Relaxed structures: Fm-3m Co2MnSi(110) on P42/mnm MnO2(110)

3 cells of Co2MnSi(110) on 4 of MnO2(110), with [001] along [001]; the film is strained by +4.8% and +2.7% in the plane and −4.1% along its normal. The learned potential PET-MAD placed the film on the substrate, for up to three pairs of terminations. DFT then relaxed up to 6 Å on each side of the interface, with the rest of the substrate held and the rest of the film rigid, and the same atoms of each slab alone.

The strained slab of Fm-3m Co2MnSi(110) alone (36 Co, 18 Mn and 18 Si atoms), relaxed in r2SCAN+rVV10:
72
Lattice="5.7249 0 0 0 12.3906 0 0 0 23.04" pbc="T T F"
Mn 1.435 1.036 6.62
Co 2.945 3.102 6.649
Co 5.651 3.102 6.649
Mn 1.435 5.167 6.62
Co 2.945 7.232 6.649
Co 5.651 7.232 6.649
Mn 1.435 9.297 6.62
Co 2.945 11.362 6.649
Co 5.651 11.362 6.649
Si 4.298 1.036 6.79
Si 4.298 5.167 6.79
Si 4.298 9.297 6.79
Co 0.004 1.036 8.606
Co 2.866 1.036 8.606
Si 1.435 3.102 8.551
Mn 4.298 3.102 8.62
Co 0.004 5.167 8.606
Co 2.866 5.167 8.606
Si 1.435 7.232 8.551
Mn 4.298 7.232 8.62
Co 0.004 9.297 8.606
Co 2.866 9.297 8.606
Si 1.435 11.362 8.551
Mn 4.298 11.362 8.62
Mn 1.435 1.036 10.536
Si 4.298 1.036 10.534
Co 0.036 3.102 10.531
Co 2.834 3.102 10.531
Mn 1.435 5.167 10.536
Si 4.298 5.167 10.534
Co 0.036 7.232 10.531
Co 2.834 7.232 10.531
Mn 1.435 9.297 10.536
Si 4.298 9.297 10.534
Co 0.036 11.362 10.531
Co 2.834 11.362 10.531
Co 0.004 1.036 12.464
Co 2.866 1.036 12.464
Si 1.435 3.102 12.464
Mn 4.298 3.102 12.464
Co 0.004 5.167 12.464
Co 2.866 5.167 12.464
Si 1.435 7.232 12.464
Mn 4.298 7.232 12.464
Co 0.004 9.297 12.464
Co 2.866 9.297 12.464
Si 1.435 11.362 12.464
Mn 4.298 11.362 12.464
Mn 1.435 1.036 14.353
Si 4.298 1.036 14.353
Co 0.004 3.102 14.353
Co 2.866 3.102 14.353
Mn 1.435 5.167 14.353
Si 4.298 5.167 14.353
Co 0.004 7.232 14.353
Co 2.866 7.232 14.353
Mn 1.435 9.297 14.353
Si 4.298 9.297 14.353
Co 0.004 11.362 14.353
Co 2.866 11.362 14.353
Co 0.004 1.036 16.242
Co 2.866 1.036 16.242
Si 1.435 3.102 16.242
Mn 4.298 3.102 16.242
Co 0.004 5.167 16.242
Co 2.866 5.167 16.242
Si 1.435 7.232 16.242
Mn 4.298 7.232 16.242
Co 0.004 9.297 16.242
Co 2.866 9.297 16.242
Si 1.435 11.362 16.242
Mn 4.298 11.362 16.242
